Relaxed structures: Pt(111) on NaTaO3(001) (orthorhombic perovskite structure)

The metal film is strained to fit the substrate, and the learned potential PET-MAD placed it. DFT then relaxed the substrate's upper half and the film's two nearest planes, with the rest of the film rigid.

The interface (24 Na, 72 O, 80 Pt and 24 Ta atoms), relaxed in r2SCAN+rVV10:
200
Lattice="5.5038 7.7425 0 -11.0076 7.7425 0 0 0 30.2926" pbc="T T F"
O -3.833 3.806 5.5
O 1.671 3.806 5.5
O -9.337 7.81 5.5
O -3.833 7.81 5.5
O 1.671 7.81 5.5
O -3.833 11.549 5.5
Na -8.124 5.808 6.002
Na -2.62 5.808 6.002
Na 2.884 5.808 6.002
O -5.712 5.808 6.092
O -0.208 5.808 6.092
O -5.712 13.551 6.092
Na -2.622 1.936 6.284
Na -8.126 9.679 6.284
Na -2.622 9.679 6.284
O -0.23 1.937 6.453
Ta -5.284 3.908 6.546
Ta 0.219 3.908 6.546
Ta -10.788 7.707 6.546
Ta -5.285 7.707 6.546
Ta 0.219 7.708 6.546
O -5.733 9.679 6.453
O -0.23 9.679 6.453
Ta -5.284 11.651 6.546
O -1.692 4.049 7.518
O -7.195 7.566 7.518
O -1.692 7.566 7.518
O 3.812 7.567 7.518
O -7.195 11.791 7.518
O -1.692 11.791 7.518
O -4.457 4.083 8.182
O 1.047 4.083 8.182
O -9.961 7.533 8.182
O -4.457 7.533 8.182
O 1.047 7.533 8.182
O -4.457 11.825 8.182
O -8.395 9.679 8.829
O -2.891 9.679 8.829
O 2.613 9.679 8.829
Ta -2.607 3.856 9.145
Ta -8.111 7.759 9.145
Ta -2.607 7.759 9.145
Ta 2.897 7.759 9.145
Ta -8.111 11.598 9.145
Ta -2.607 11.598 9.145
Na 0.255 1.936 9.333
Na -5.513 5.808 9.321
Na -0.009 5.808 9.321
Na -5.249 9.679 9.333
Na 0.255 9.679 9.333
Na -5.513 13.55 9.321
O -8.199 5.807 9.508
O -2.695 5.807 9.508
O 2.808 5.807 9.508
O -1.162 3.581 10.346
O -6.665 8.032 10.346
O -1.162 8.032 10.346
O 4.342 8.032 10.346
O -6.665 11.324 10.346
O -1.162 11.324 10.346
O -3.899 3.648 10.836
O 1.607 3.655 10.822
O -3.908 7.941 10.836
O -9.412 7.957 10.821
O 1.615 7.972 10.839
O -3.902 11.4 10.825
O -5.569 5.793 11.64
O -0.009 5.817 11.643
O -5.559 13.548 11.641
Na -2.724 5.78 11.805
Na -2.516 9.666 11.81
Na -2.513 1.937 11.884
Na -8.221 5.83 11.854
Na 2.803 5.854 11.883
Na -8.054 9.668 11.868
Ta -5.377 3.858 12.003
Ta 0.132 3.877 11.982
Ta -5.414 7.739 11.977
Ta -10.899 7.75 12
Ta 0.154 7.757 12.011
Ta -5.396 11.605 11.966
O -0.057 1.951 12.284
O -5.574 9.674 12.269
O -0.115 9.669 12.287
O -1.716 4.037 12.983
O -1.71 7.523 12.975
O -7.235 7.637 12.984
O 3.813 7.643 13.007
O -7.229 11.738 12.952
O -1.728 11.726 12.951
O -4.451 4.059 13.636
O 1.066 4.118 13.62
O -9.939 7.496 13.61
O -4.535 7.457 13.636
O -4.505 11.841 13.634
O 1.084 7.588 13.65
O -3.116 9.624 14.364
Ta -2.696 7.717 14.514
O -8.535 9.693 14.505
Ta -2.673 11.585 14.53
Ta -2.553 3.91 14.634
Ta -8.136 7.742 14.618
O 2.523 9.725 14.599
Ta -8.09 11.636 14.583
Na 0.23 2.073 14.693
Ta 2.993 7.797 14.71
Na -5.371 9.666 14.702
O -8.176 5.774 14.802
O 2.814 5.836 14.833
Na 0.184 9.616 14.78
Na -5.471 5.753 15.028
O -2.915 5.793 14.962
Na 0.174 5.874 14.972
Na -5.369 13.564 14.997
O 4.617 8.113 15.523
O -0.949 3.836 15.561
O -6.591 8.008 15.608
O -1.254 11.146 15.626
O -6.559 11.368 15.579
O -1.258 7.913 15.663
Pt -9.215 7.225 17.482
Pt 2.552 7.576 17.544
Pt -0.471 0.936 17.592
Pt -0.183 3.705 17.593
Pt 2.312 4.871 17.639
Pt -8.975 9.92 17.605
Pt -3.968 12.266 17.566
Pt -2.668 2.572 17.694
Pt -4.78 4.167 17.708
Pt -4.515 6.868 17.731
Pt -2.02 8.06 17.66
Pt -6.738 8.379 17.659
Pt -4.246 9.569 17.669
Pt -1.728 10.805 17.669
Pt -6.441 11.126 17.652
Pt -2.356 5.312 17.774
Pt -7.027 5.706 17.771
Pt 0.153 6.425 17.812
Pt 0.441 9.154 17.795
Pt -6.198 13.781 17.783
Pt -1.342 2.014 20.014
Pt 1.099 3.2 19.974
Pt -10.176 8.237 19.983
Pt -2.992 8.965 20.014
Pt -7.698 9.372 19.999
Pt -5.217 10.553 20.028
Pt -2.734 11.679 20.038
Pt -3.551 3.566 20.097
Pt -1.074 4.731 20.076
Pt -5.767 5.138 20.093
Pt 1.418 5.883 20.098
Pt -3.295 6.28 20.113
Pt -8.002 6.682 20.078
Pt 3.866 7.059 20.076
Pt -0.804 7.452 20.106
Pt -5.507 7.856 20.073
Pt 1.694 8.597 20.098
Pt -0.536 10.171 20.078
Pt -7.406 12.075 20.051
Pt -4.915 13.251 20.072
Pt -0.047 1.55 22.406
Pt -2.249 3.098 22.406
Pt 0.228 4.26 22.406
Pt -4.45 4.647 22.406
Pt 2.705 5.421 22.406
Pt -1.974 5.808 22.406
Pt -6.652 6.195 22.406
Pt 0.503 6.97 22.406
Pt -4.175 7.357 22.406
Pt -8.853 7.744 22.406
Pt 2.98 8.131 22.406
Pt -1.698 8.518 22.406
Pt -6.377 8.905 22.406
Pt 0.778 9.68 22.406
Pt -3.9 10.067 22.406
Pt -8.578 10.454 22.406
Pt -1.423 11.228 22.406
Pt -6.101 11.615 22.406
Pt -3.625 12.777 22.406
Pt -5.826 14.325 22.406
Pt -0.689 2.969 24.673
Pt 1.787 4.131 24.673
Pt -2.891 4.518 24.673
Pt -0.414 5.679 24.673
Pt -5.092 6.066 24.673
Pt 2.063 6.841 24.673
Pt -2.616 7.228 24.673
Pt -7.294 7.615 24.673
Pt 4.539 8.002 24.673
Pt -0.139 8.389 24.673
Pt -4.817 8.776 24.673
Pt -9.495 9.163 24.673
Pt 2.338 9.55 24.673
Pt -2.34 9.938 24.673
Pt -7.019 10.325 24.673
Pt 0.136 11.099 24.673
Pt -4.542 11.486 24.673
Pt -2.065 12.647 24.673
Pt -6.744 13.035 24.673
Pt -4.267 14.196 24.673

The strained film alone (80 Pt atoms), relaxed in r2SCAN+rVV10:
80
Lattice="5.5038 7.7425 0 -11.0076 7.7425 0 0 0 30.2926" pbc="T T F"
Pt -0.444 0.991 17.707
Pt -2.643 2.536 17.704
Pt -0.168 3.697 17.701
Pt -4.845 4.084 17.705
Pt 2.307 4.859 17.698
Pt -2.371 5.246 17.703
Pt -7.048 5.631 17.701
Pt 0.107 6.407 17.702
Pt -4.57 6.796 17.702
Pt -9.25 7.184 17.718
Pt 2.586 7.57 17.715
Pt -2.094 7.956 17.705
Pt -6.772 8.344 17.705
Pt 0.382 9.12 17.703
Pt -4.295 9.506 17.702
Pt -8.972 9.894 17.702
Pt -1.821 10.667 17.703
Pt -6.499 11.055 17.701
Pt -4.024 12.216 17.709
Pt -6.226 13.766 17.704
Pt -1.335 2.059 20.073
Pt 1.142 3.22 20.068
Pt -3.538 3.607 20.069
Pt -1.061 4.769 20.069
Pt -5.74 5.156 20.067
Pt 1.415 5.93 20.068
Pt -3.262 6.317 20.068
Pt -7.941 6.705 20.065
Pt 3.892 7.091 20.07
Pt -0.787 7.478 20.067
Pt -5.464 7.866 20.069
Pt -10.141 8.253 20.07
Pt 1.691 8.639 20.067
Pt -2.989 9.028 20.069
Pt -7.665 9.415 20.07
Pt -0.511 10.187 20.069
Pt -5.189 10.576 20.068
Pt -2.713 11.738 20.071
Pt -7.391 12.124 20.07
Pt -4.915 13.286 20.067
Pt -0.047 1.55 22.406
Pt -2.249 3.098 22.406
Pt 0.228 4.26 22.406
Pt -4.45 4.647 22.406
Pt 2.705 5.421 22.406
Pt -1.974 5.808 22.406
Pt -6.652 6.195 22.406
Pt 0.503 6.97 22.406
Pt -4.175 7.357 22.406
Pt -8.853 7.744 22.406
Pt 2.98 8.131 22.406
Pt -1.698 8.518 22.406
Pt -6.377 8.905 22.406
Pt 0.778 9.68 22.406
Pt -3.9 10.067 22.406
Pt -8.578 10.454 22.406
Pt -1.423 11.228 22.406
Pt -6.101 11.615 22.406
Pt -3.625 12.777 22.406
Pt -5.826 14.325 22.406
Pt -0.689 2.969 24.673
Pt 1.787 4.131 24.673
Pt -2.891 4.518 24.673
Pt -0.414 5.679 24.673
Pt -5.092 6.066 24.673
Pt 2.063 6.841 24.673
Pt -2.616 7.228 24.673
Pt -7.294 7.615 24.673
Pt 4.539 8.002 24.673
Pt -0.139 8.389 24.673
Pt -4.817 8.776 24.673
Pt -9.495 9.163 24.673
Pt 2.338 9.55 24.673
Pt -2.34 9.938 24.673
Pt -7.019 10.325 24.673
Pt 0.136 11.099 24.673
Pt -4.542 11.486 24.673
Pt -2.065 12.647 24.673
Pt -6.744 13.035 24.673
Pt -4.267 14.196 24.673

The substrate's slab alone (24 Na, 72 O and 24 Ta atoms), relaxed in r2SCAN+rVV10:
120
Lattice="5.5038 7.7425 0 -11.0076 7.7425 0 0 0 30.2926" pbc="T T F"
O -3.833 3.806 5.5
O 1.671 3.806 5.5
O -9.337 7.81 5.5
O -3.833 7.81 5.5
O 1.671 7.81 5.5
O -3.833 11.549 5.5
Na -8.124 5.808 6.002
Na -2.62 5.808 6.002
Na 2.884 5.808 6.002
O -5.712 5.808 6.092
O -0.208 5.808 6.092
O -5.712 13.551 6.092
Na -2.622 1.936 6.284
Na -8.126 9.679 6.284
Na -2.622 9.679 6.284
O -0.23 1.937 6.453
Ta -5.284 3.908 6.546
Ta 0.219 3.908 6.546
Ta -10.788 7.707 6.546
Ta -5.285 7.707 6.546
Ta 0.219 7.708 6.546
O -5.733 9.679 6.453
O -0.23 9.679 6.453
Ta -5.284 11.651 6.546
O -1.692 4.049 7.518
O -7.195 7.566 7.518
O -1.692 7.566 7.518
O 3.812 7.567 7.518
O -7.195 11.791 7.518
O -1.692 11.791 7.518
O -4.457 4.083 8.182
O 1.047 4.083 8.182
O -9.961 7.533 8.182
O -4.457 7.533 8.182
O 1.047 7.533 8.182
O -4.457 11.825 8.182
O -8.395 9.679 8.829
O -2.891 9.679 8.829
O 2.613 9.679 8.829
Ta -2.607 3.856 9.145
Ta -8.111 7.759 9.145
Ta -2.607 7.759 9.145
Ta 2.897 7.759 9.145
Ta -8.111 11.598 9.145
Ta -2.607 11.598 9.145
Na 0.255 1.936 9.333
Na -5.513 5.808 9.321
Na -0.009 5.808 9.321
Na -5.249 9.679 9.333
Na 0.255 9.679 9.333
Na -5.513 13.55 9.321
O -8.199 5.807 9.508
O -2.695 5.807 9.508
O 2.808 5.807 9.508
O -1.162 3.581 10.346
O -6.665 8.032 10.346
O -1.162 8.032 10.346
O 4.342 8.032 10.346
O -6.665 11.324 10.346
O -1.162 11.324 10.346
O -3.894 3.636 10.83
O 1.609 3.636 10.83
O -9.398 7.978 10.83
O -3.895 7.978 10.83
O 1.609 7.978 10.83
O -3.894 11.378 10.83
O -5.5 5.806 11.639
O 0.004 5.807 11.639
O -5.5 13.549 11.639
Na -2.504 1.935 11.806
Na -8.25 5.806 11.805
Na -2.746 5.806 11.805
Na 2.757 5.806 11.805
Na -8.008 9.678 11.806
Na -2.504 9.678 11.806
Ta -5.369 3.861 12.004
Ta 0.134 3.861 12.004
Ta -10.873 7.751 12.004
Ta -5.369 7.751 12.004
Ta 0.135 7.751 12.004
Ta -5.369 11.603 12.004
O -0.132 1.935 12.289
O -5.636 9.677 12.289
O -0.132 9.677 12.289
O -1.725 4.06 12.96
O -7.229 7.552 12.96
O -1.725 7.553 12.96
O 3.779 7.553 12.96
O -7.229 11.802 12.96
O -1.725 11.802 12.96
O -4.473 4.051 13.641
O 1.031 4.051 13.641
O -9.977 7.561 13.641
O -4.473 7.562 13.641
O 1.031 7.562 13.641
O -4.473 11.793 13.641
Ta -2.555 3.904 14.597
Ta -8.059 7.708 14.597
Ta -2.555 7.708 14.597
Ta 2.949 7.708 14.597
Ta -8.059 11.646 14.597
Ta -2.555 11.646 14.597
O -8.513 9.677 14.695
O -3.009 9.677 14.695
O 2.494 9.677 14.695
Na 0.106 1.935 14.867
Na -5.398 9.677 14.867
Na 0.106 9.677 14.867
O -2.974 5.806 15.042
O 2.53 5.806 15.042
O -2.974 13.548 15.042
Na -5.396 5.806 15.151
Na 0.108 5.806 15.151
Na -5.396 13.548 15.151
O -1.109 3.802 15.649
O -6.613 7.81 15.649
O -1.109 7.81 15.649
O 4.395 7.81 15.649
O -6.613 11.545 15.649
O -1.109 11.545 15.649

The strained film alone (80 Pt atoms), relaxed in r2SCAN+rVV10:
80
Lattice="5.5038 7.7425 0 -11.0076 7.7425 0 0 0 30.2926" pbc="T T F"
Pt -0.481 0.426 17.804
Pt -2.683 1.974 17.804
Pt -0.206 3.136 17.804
Pt -4.884 3.523 17.804
Pt 2.271 4.297 17.804
Pt -2.408 4.684 17.804
Pt -7.086 5.071 17.804
Pt 0.069 5.846 17.804
Pt -4.609 6.233 17.804
Pt -9.287 6.62 17.804
Pt 2.546 7.007 17.804
Pt -2.132 7.394 17.804
Pt -6.81 7.781 17.804
Pt 0.344 8.555 17.804
Pt -4.334 8.943 17.804
Pt -9.012 9.33 17.804
Pt -1.857 10.104 17.804
Pt -6.535 10.491 17.804
Pt -4.059 11.652 17.804
Pt -6.26 13.201 17.804
Pt -1.132 1.83 20.139
Pt 1.344 2.991 20.139
Pt -3.334 3.379 20.139
Pt -0.857 4.54 20.139
Pt -5.535 4.927 20.139
Pt 1.619 5.701 20.139
Pt -3.059 6.088 20.139
Pt -7.737 6.476 20.139
Pt 4.096 6.863 20.139
Pt -0.582 7.25 20.139
Pt -5.26 7.637 20.139
Pt -9.938 8.024 20.139
Pt 1.895 8.411 20.139
Pt -2.784 8.798 20.139
Pt -7.462 9.185 20.139
Pt -0.307 9.96 20.139
Pt -4.985 10.347 20.139
Pt -2.508 11.508 20.139
Pt -7.186 11.895 20.139
Pt -4.71 13.057 20.139
Pt 0.42 1.686 22.448
Pt -1.782 3.235 22.448
Pt 0.695 4.396 22.448
Pt -3.983 4.783 22.448
Pt 3.172 5.558 22.448
Pt -1.507 5.945 22.448
Pt -6.185 6.332 22.448
Pt 0.97 7.106 22.448
Pt -3.708 7.493 22.448
Pt -8.386 7.88 22.448
Pt 3.447 8.268 22.448
Pt -1.232 8.655 22.448
Pt -5.91 9.042 22.448
Pt 1.245 9.816 22.448
Pt -3.433 10.203 22.448
Pt -8.111 10.59 22.448
Pt -0.956 11.365 22.448
Pt -5.635 11.752 22.448
Pt -3.158 12.913 22.448
Pt -5.359 14.462 22.448
Pt -0.498 0.396 24.715
Pt -2.699 1.944 24.715
Pt -0.223 3.106 24.715
Pt -4.901 3.493 24.715
Pt 2.254 4.267 24.715
Pt -2.424 4.654 24.715
Pt -7.102 5.041 24.715
Pt 0.053 5.816 24.715
Pt -4.626 6.203 24.715
Pt -9.304 6.59 24.715
Pt 2.529 6.977 24.715
Pt -2.149 7.364 24.715
Pt -6.827 7.751 24.715
Pt 0.328 8.526 24.715
Pt -4.35 8.913 24.715
Pt -9.029 9.3 24.715
Pt -1.874 10.074 24.715
Pt -6.552 10.461 24.715
Pt -4.075 11.623 24.715
Pt -6.277 13.171 24.715
